Relaxed surfaces of ScGaPd2 (Fm-3m)

Miller indices refer to the conventional cell with roughly a = 6.3 Å. A slab's termination, or an adsorbate's site, needn't be the most stable one. Unless it was free, the lattice is the bulk crystal's, which may come from another functional.

A (110) slab (7 Ga, 14 Pd and 7 Sc atoms), relaxed in r2SCAN:
28
Lattice="4.48 0 0 0 6.3357 0 0 0 28.3401" pbc="T T F"
Sc 0 0 7.393
Ga 0 3.168 7.482
Pd 2.24 1.694 7.583
Pd 2.24 4.642 7.583
Ga 2.24 0 9.606
Pd 0 1.539 9.677
Sc 2.24 3.168 9.747
Pd 0 4.797 9.677
Sc 0 0 11.936
Pd 2.24 1.564 11.935
Ga 0 3.168 11.925
Pd 2.24 4.772 11.935
Ga 2.24 0 14.17
Pd 0 1.589 14.17
Sc 2.24 3.168 14.17
Pd 0 4.747 14.17
Sc 0 0 16.404
Pd 2.24 1.564 16.405
Ga 0 3.168 16.415
Pd 2.24 4.772 16.405
Sc 2.24 3.168 18.593
Ga 2.24 0 18.734
Pd 0 1.539 18.663
Pd 0 4.797 18.663
Pd 2.24 1.694 20.757
Pd 2.24 4.642 20.757
Sc 0 0 20.947
Ga 0 3.168 20.858

A (331) slab (16 Ga, 32 Pd and 16 Sc atoms), relaxed in r2SCAN with the first 22 atoms held:
64
Lattice="8.9601 0 0 2.24 9.764 0 0 0 26.5281" pbc="T T F"
Pd 2.24 5.653 11.447
Pd 6.72 5.653 11.447
Ga 4.48 4.111 11.811
Ga 8.96 4.111 11.811
Pd 2.24 2.569 12.174
Pd 6.72 2.569 12.174
Sc 4.48 1.028 12.537
Sc 8.96 1.028 12.537
Pd 4.48 9.25 12.901
Pd 8.96 9.25 12.901
Ga 2.24 7.708 13.264
Ga 6.72 7.708 13.264
Pd 4.48 6.167 13.627
Pd 8.96 6.167 13.627
Sc 2.24 4.625 13.991
Sc 6.72 4.625 13.991
Pd 4.48 3.083 14.354
Pd 8.96 3.083 14.354
Ga 2.24 1.542 14.718
Ga 6.72 1.542 14.718
Pd 0 0 15.081
Pd 4.48 0 15.081
Ga 4.474 2.859 7.695
Pd 2.337 1.404 8.058
Pd 6.612 1.4 8.051
Sc 6.713 9.639 8.126
Sc 2.239 9.675 8.154
Pd 4.46 8.07 8.689
Pd 8.975 8.117 8.699
Ga 2.248 6.666 8.944
Ga 6.706 6.67 8.944
Pd 4.481 5.097 9.28
Pd 8.957 5.305 9.406
Sc 2.176 3.631 9.528
Sc 6.78 3.631 9.517
Pd 8.956 1.99 9.947
Pd 4.477 2.082 10.145
Ga 2.234 0.466 10.366
Ga 6.723 0.476 10.367
Pd 2.252 8.748 10.727
Pd 6.708 8.773 10.711
Sc 4.482 7.166 11.106
Sc 8.957 7.214 11.14
Sc 8.963 8.202 15.388
Sc 4.478 8.251 15.422
Pd 2.252 6.644 15.817
Pd 6.708 6.669 15.802
Ga 4.486 5.187 16.162
Ga 8.957 5.176 16.161
Pd 2.243 3.571 16.384
Pd 6.724 3.663 16.581
Sc 4.544 2.022 17
Sc 8.9 2.021 17.011
Pd 6.723 0.348 17.122
Pd 2.239 0.556 17.248
Ga 2.254 8.747 17.584
Ga 6.712 8.751 17.584
Pd 4.5 7.347 17.839
Pd 8.945 7.3 17.829
Sc 6.721 5.742 18.375
Sc 2.247 5.777 18.402
Pd 4.383 4.248 18.47
Pd 9.068 4.252 18.477
Ga 2.246 2.793 18.833

A (111) slab (8 Ga, 16 Pd and 8 Sc atoms), relaxed in r2SCAN with the first 14 atoms held:
32
Lattice="4.48 0 0 0 7.7597 0 0 0 29.5317" pbc="T T F"
Ga 2.24 1.293 12.022
Ga 0 5.173 12.022
Pd 0 0 12.937
Pd 2.24 3.88 12.937
Sc 0 2.587 13.851
Sc 2.24 6.466 13.851
Pd 2.24 1.293 14.766
Pd 0 5.173 14.766
Ga 0 0 15.68
Ga 2.24 3.88 15.68
Pd 0 2.587 16.595
Pd 2.24 6.466 16.595
Sc 2.24 1.293 17.509
Sc 0 5.173 17.509
Pd 0 0.001 7.83
Ga 2.24 6.563 8.426
Ga 0 2.489 8.517
Pd 2.24 1.313 9.341
Pd 0 5.154 9.262
Sc 2.24 3.909 10.05
Sc 0 7.734 10.285
Pd 0 2.637 11.116
Pd 2.24 6.418 11.132
Pd 2.24 3.886 18.431
Pd 0 7.755 18.441
Ga 2.24 6.455 19.265
Ga 0 2.587 19.415
Pd 2.24 1.289 20.199
Pd 0 5.131 20.276
Sc 2.24 3.8 21.113
Sc 0 0.057 21.159
Pd 2.24 6.431 21.741

A (211) slab (8 Ga, 16 Pd and 8 Sc atoms), relaxed in r2SCAN with the first 16 atoms held:
32
Lattice="4.48 0 0 0 10.9738 0 0 0 23.9529" pbc="T T F"
Sc 0 0 10.037
Pd 0 2.743 10.037
Ga 0 5.487 10.037
Pd 0 8.23 10.037
Ga 2.24 1.829 11.33
Pd 2.24 4.572 11.33
Sc 2.24 7.316 11.33
Pd 2.24 10.059 11.33
Pd 0 0.914 12.623
Sc 0 3.658 12.623
Pd 0 6.401 12.623
Ga 0 9.145 12.623
Sc 2.24 0 13.916
Pd 2.24 2.743 13.916
Ga 2.24 5.487 13.916
Pd 2.24 8.23 13.916
Sc 0 7.417 7.513
Ga 0 1.932 7.572
Pd 0 4.617 7.644
Pd 0 10.237 7.647
Sc 2.24 3.691 8.642
Ga 2.24 9.224 8.608
Pd 2.24 0.963 8.677
Pd 2.24 6.511 8.686
Ga 0 1.75 15.345
Pd 0 4.463 15.267
Sc 0 7.283 15.311
Pd 0 10.011 15.276
Pd 2.24 0.737 16.306
Pd 2.24 6.356 16.309
Sc 2.24 3.557 16.44
Ga 2.24 9.042 16.381
